Relaxed crystal structures

Mg5Al6O14 (R3), relaxed in r2SCAN:
{"group": "R3", "cell": {"a": 7.55, "c": 13.975}, "sites": [["Mg", "3a", 0, 0, 0.125], ["Mg", "3a", 0, 0, 0.4984], ["Mg", "9b", 0.4116, 0.2844, -0.0028], ["Al", "9b", 0.1421, 0.4208, -0.0051], ["Al", "9b", 0.4715, 0.0939, 0.1676], ["O", "3a", 0, 0, 0.266], ["O", "3a", 0, 0, 0.7612], ["O", "9b", 0.7741, 0.7371, 0.0804], ["O", "9b", 0.0968, 0.6037, 0.074], ["O", "9b", 0.1802, 0.2425, 0.9098], ["O", "9b", 0.903, 0.3588, 0.9162]]}

Be5Al6O14 (P1), relaxed in r2SCAN:
{"group": "P1", "cell": {"a": 9.638, "b": 4.884, "c": 4.503, "alpha": 89.79, "beta": 91.05, "gamma": 103.18}, "sites": [["Al", "1a", 0.143, 0.571, 0.25], ["Al", "1a", 0.3044, 0.1292, 0.1785], ["Al", "1a", 0.4586, 0.7239, 0.1667], ["Al", "1a", 0.6139, 0.2765, 0.1789], ["Al", "1a", 0.7069, 0.8331, 0.6911], ["Al", "1a", 0.879, 0.3917, 0.7237], ["Be", "1a", 0.1486, 0.207, 0.5997], ["Be", "1a", 0.1488, 0.8474, 0.8164], ["Be", "1a", 0.8788, 0.0928, 0.3075], ["Be", "1a", 0.8764, 0.7369, 0.0982], ["Be", "1a", 0.4508, 0.353, 0.614], ["O", "1a", 0.0138, 0.6313, -0.0362], ["O", "1a", 0.0151, 0.3175, 0.4628], ["O", "1a", 0.1617, 0.1729, -0.0623], ["O", "1a", 0.1623, 0.8934, 0.4725], ["O", "1a", 0.2842, 0.7741, 0.0093], ["O", "1a", 0.2871, 0.416, 0.4344], ["O", "1a", 0.4501, 0.3793, -0.0379], ["O", "1a", 0.455, 0.0683, 0.403], ["O", "1a", 0.5898, 0.9494, -0.0456], ["O", "1a", 0.5701, 0.5869, 0.447], ["O", "1a", 0.7446, 0.5231, -0.0631], ["O", "1a", 0.7457, 0.182, 0.4596], ["O", "1a", 0.8661, 0.0551, 0.9569], ["O", "1a", 0.8593, 0.767, 0.443]]}

Mg5Al6O14 (P-1), relaxed in r2SCAN:
{"group": "P-1", "cell": {"a": 5.748, "b": 8.17, "c": 10.242, "alpha": 101.66, "beta": 98.05, "gamma": 89.47}, "sites": [["Al", "1a", 0, 0, 0], ["Al", "1e", 0.5, 0.5, 0], ["Al", "2i", 0.2843, 0.2841, 0.1357], ["Al", "2i", 0.7834, 0.2851, 0.1392], ["Al", "2i", 0.0677, 0.0673, 0.2841], ["Al", "2i", 0.5718, 0.5762, 0.2856], ["Al", "2i", 0.3562, 0.8567, 0.4277], ["Mg", "2i", 0.534, 0.9177, 0.1484], ["Mg", "2i", 0.039, 0.6574, 0.1484], ["Mg", "2i", 0.8538, 0.8547, 0.4195], ["Mg", "2i", 0.3569, 0.3547, 0.4206], ["Mg", "2i", 0.8615, 0.3595, 0.4343], ["O", "2i", 0.4951, 0.7352, 0.9869], ["O", "2i", 0.9983, 0.7585, 0.9862], ["O", "2i", 0.257, 0.0542, 0.1407], ["O", "2i", 0.8122, 0.0519, 0.1419], ["O", "2i", 0.3117, 0.5161, 0.1406], ["O", "2i", 0.7581, 0.519, 0.1417], ["O", "2i", 0.5575, 0.8021, 0.2955], ["O", "2i", 0.09, 0.8488, 0.2968], ["O", "2i", 0.0699, 0.2999, 0.2774], ["O", "2i", 0.5673, 0.3362, 0.2752], ["O", "2i", 0.3564, 0.094, 0.4327], ["O", "2i", 0.8676, 0.1128, 0.4309], ["O", "2i", 0.3714, 0.6212, 0.429], ["O", "2i", 0.8337, 0.6025, 0.4274]]}

Be5Al6O14 (P21), relaxed in r2SCAN:
{"group": "P2_1", "cell": {"a": 5.408, "b": 4.488, "c": 16.768, "beta": 94.41}, "sites": [["Al", "2a", 0.747, 0.25, 0.9877], ["Al", "2a", 0.0332, 0.2449, 0.1404], ["Al", "2a", 0.5339, 0.2448, 0.1405], ["Al", "2a", 0.8149, 0.7255, 0.2725], ["Al", "2a", 0.3193, 0.2777, 0.2921], ["Al", "2a", 0.8783, 0.6, 0.4623], ["Be", "2a", 0.7715, 0.812, 0.0899], ["Be", "2a", 0.2953, 0.6875, 0.1896], ["Be", "2a", 0.8353, 0.1439, 0.3669], ["Be", "2a", 0.3417, 0.8553, 0.3784], ["Be", "2a", 0.3954, 0.4021, 0.4683], ["O", "2a", -0.0039, -0.011, 0.0491], ["O", "2a", 0.5273, -0.011, 0.0491], ["O", "2a", 0.7715, 0.4588, 0.09], ["O", "2a", 0.2744, 0.5064, 0.1023], ["O", "2a", 0.793, -0.0136, 0.1801], ["O", "2a", 0.2953, 0.0379, 0.1906], ["O", "2a", 0.0717, 0.5075, 0.2312], ["O", "2a", 0.5388, 0.5074, 0.2311], ["O", "2a", 0.081, -0.001, 0.3322], ["O", "2a", 0.5769, -0.0006, 0.3314], ["O", "2a", 0.8383, 0.4881, 0.3663], ["O", "2a", 0.3428, 0.512, 0.383], ["O", "2a", 0.8594, -0.0063, 0.4742], ["O", "2a", 0.3717, 0.0315, 0.4765]]}

Mg5Al6O14 (C2/m), relaxed in r2SCAN:
{"group": "C2/m", "cell": {"a": 20.521, "b": 2.898, "c": 8.099, "beta": 102.6}, "sites": [["Mg", "2c", 0, 0, 0.5], ["Mg", "4i", 0.1391, 0, 0.5709], ["Mg", "4i", 0.7099, 0, 0.3338], ["Al", "4i", 0.5689, 0, 0.2672], ["Al", "4i", 0.7106, 0, 0.8682], ["Al", "4i", 0.0728, 0, 0.9173], ["O", "4i", 0.9959, 0, 0.7634], ["O", "4i", 0.5737, 0, 0.0382], ["O", "4i", 0.5693, 0, 0.5016], ["O", "4i", 0.1446, 0, 0.8271], ["O", "4i", 0.1359, 0, 0.3155], ["O", "4i", 0.7284, 0, 0.1034], ["O", "4i", 0.7138, 0, 0.6228]]}

Ni5Al6O14 (C2/m), relaxed in r2SCAN:
{"group": "C2/m", "cell": {"a": 20.484, "b": 2.897, "c": 8.029, "beta": 102.09}, "sites": [["Ni", "2c", 0, 0, 0.5], ["Ni", "4i", 0.1387, 0, 0.568], ["Ni", "4i", 0.7109, 0, 0.3403], ["Al", "4i", 0.5693, 0, 0.2651], ["Al", "4i", 0.7104, 0, 0.8662], ["Al", "4i", 0.0725, 0, 0.9137], ["O", "4i", 0.9953, 0, 0.7624], ["O", "4i", 0.5732, 0, 0.0355], ["O", "4i", 0.5691, 0, 0.4999], ["O", "4i", 0.1452, 0, 0.8271], ["O", "4i", 0.135, 0, 0.3146], ["O", "4i", 0.7285, 0, 0.105], ["O", "4i", 0.7142, 0, 0.6237]]}

Mg5Ga6O14 (C2/m), relaxed in r2SCAN:
{"group": "C2/m", "cell": {"a": 20.929, "b": 2.979, "c": 8.296, "beta": 102.11}, "sites": [["Mg", "2c", 0, 0, 0.5], ["Mg", "4i", 0.1394, 0, 0.5703], ["Mg", "4i", 0.7117, 0, 0.3402], ["Ga", "4i", 0.571, 0, 0.273], ["Ga", "4i", 0.7102, 0, 0.8662], ["Ga", "4i", 0.0714, 0, 0.9135], ["O", "4i", 0.995, 0, 0.7534], ["O", "4i", 0.5734, 0, 0.0407], ["O", "4i", 0.57, 0, 0.5093], ["O", "4i", 0.1443, 0, 0.8197], ["O", "4i", 0.1395, 0, 0.3222], ["O", "4i", 0.7272, 0, 0.1075], ["O", "4i", 0.7138, 0, 0.6152]]}

Mg5Al6O14 (P2/m), relaxed in r2SCAN:
{"group": "P2/m", "cell": {"a": 7.076, "b": 2.895, "c": 11.65, "beta": 102.22}, "sites": [["Mg", "1h", 0.5, 0.5, 0.5], ["Mg", "2m", 0.8677, 0, 0.5763], ["Mg", "2n", 0.2266, 0.5, 0.6668], ["Al", "2n", 0.3528, 0.5, 0.0631], ["Al", "2m", 0.5909, 0, 0.7197], ["Al", "2m", 0.0389, 0, 0.8619], ["O", "2n", 0.1475, 0.5, 0.9336], ["O", "2m", 0.7818, 0, 0.8669], ["O", "2m", 0.0762, 0, 0.7207], ["O", "2n", 0.7078, 0.5, 0.645], ["O", "2n", 0.4851, 0.5, 0.7887], ["O", "1d", 0.5, 0, 0], ["O", "1f", 0, 0.5, 0.5], ["O", "2m", 0.3737, 0, 0.5857]]}
